Relaxed structures from a DFT study of Ru(acac)2(CO)2 adsorbed on Ru(0001) precovered with 5.0 H per nm²

They can include metastable forms and reference structures, such as a clean host or a free molecule. Learned potentials proposed many of the starting structures, and made any amorphous part.

A slab (H8Ru100), relaxed in rev-vdW-DF2 with the first 50 atoms held:
108
Lattice="13.5531 0 0 -6.7765 11.7373 0 0 0 30" pbc="T T F"
Ru 0 1.565 6
Ru 2.711 1.565 6
Ru 5.421 1.565 6
Ru 8.132 1.565 6
Ru 10.842 1.565 6
Ru -1.355 3.912 6
Ru 1.355 3.912 6
Ru 4.066 3.912 6
Ru 6.777 3.912 6
Ru 9.487 3.912 6
Ru -2.711 6.26 6
Ru 0 6.26 6
Ru 2.711 6.26 6
Ru 5.421 6.26 6
Ru 8.132 6.26 6
Ru -4.066 8.607 6
Ru -1.355 8.607 6
Ru 1.355 8.607 6
Ru 4.066 8.607 6
Ru 6.776 8.607 6
Ru -5.421 10.955 6
Ru -2.711 10.955 6
Ru 0 10.955 6
Ru 2.711 10.955 6
Ru 5.421 10.955 6
Ru 1.355 0.782 8.138
Ru 4.066 0.782 8.138
Ru 6.777 0.782 8.138
Ru 9.487 0.782 8.138
Ru 12.198 0.782 8.138
Ru 0 3.13 8.138
Ru 2.711 3.13 8.138
Ru 5.421 3.13 8.138
Ru 8.132 3.13 8.138
Ru 10.843 3.13 8.138
Ru -1.355 5.477 8.138
Ru 1.355 5.477 8.138
Ru 4.066 5.477 8.138
Ru 6.777 5.477 8.138
Ru 9.487 5.477 8.138
Ru -2.711 7.825 8.138
Ru 0 7.825 8.138
Ru 2.711 7.825 8.138
Ru 5.421 7.825 8.138
Ru 8.132 7.825 8.138
Ru -4.066 10.172 8.138
Ru -1.355 10.172 8.138
Ru 1.355 10.172 8.138
Ru 4.066 10.172 8.138
Ru 6.777 10.172 8.138
Ru 0 1.567 10.273
Ru 2.708 1.571 10.268
Ru 5.422 1.568 10.279
Ru 8.14 1.569 10.265
Ru 10.841 1.567 10.277
Ru -1.359 3.911 10.258
Ru 1.356 3.912 10.271
Ru 4.07 3.912 10.256
Ru 6.777 3.907 10.265
Ru 9.489 3.906 10.265
Ru -2.707 6.255 10.275
Ru -0.001 6.261 10.274
Ru 2.712 6.26 10.271
Ru 5.419 6.258 10.279
Ru 8.133 6.26 10.282
Ru -4.062 8.609 10.268
Ru -1.35 8.604 10.27
Ru 1.353 8.613 10.255
Ru 4.061 8.607 10.268
Ru 6.772 8.608 10.263
Ru -5.425 10.95 10.259
Ru -2.711 10.954 10.275
Ru 0.005 10.955 10.271
Ru 2.708 10.953 10.273
Ru 5.419 10.955 10.268
Ru 4.079 0.808 12.35
Ru 6.795 0.794 12.35
Ru 9.491 0.776 12.334
Ru 12.177 0.783 12.332
Ru -0.009 3.138 12.347
Ru 2.721 3.139 12.349
Ru 5.421 3.144 12.332
Ru 8.13 3.136 12.33
Ru 10.841 3.133 12.333
Ru 1.359 5.475 12.336
Ru 2.693 7.827 12.348
Ru 1.364 10.166 12.333
Ru 4.07 10.183 12.331
Ru 1.359 0.781 12.372
Ru -1.332 5.449 12.354
Ru 6.779 5.44 12.355
Ru 9.488 5.441 12.356
Ru 4.05 5.455 12.354
Ru -2.709 7.824 12.399
Ru 0.039 7.82 12.354
Ru 5.418 7.843 12.372
Ru 8.12 7.812 12.37
Ru -4.085 10.185 12.374
Ru -1.343 10.182 12.373
Ru 6.757 10.179 12.356
H 5.458 0.02 13.43
H 1.354 2.348 13.429
H -1.333 7.031 13.412
H 9.49 7.035 13.419
H 4.042 7.057 13.415
H 6.772 7.059 13.424
H -2.709 9.385 13.429
H -5.449 10.967 13.457
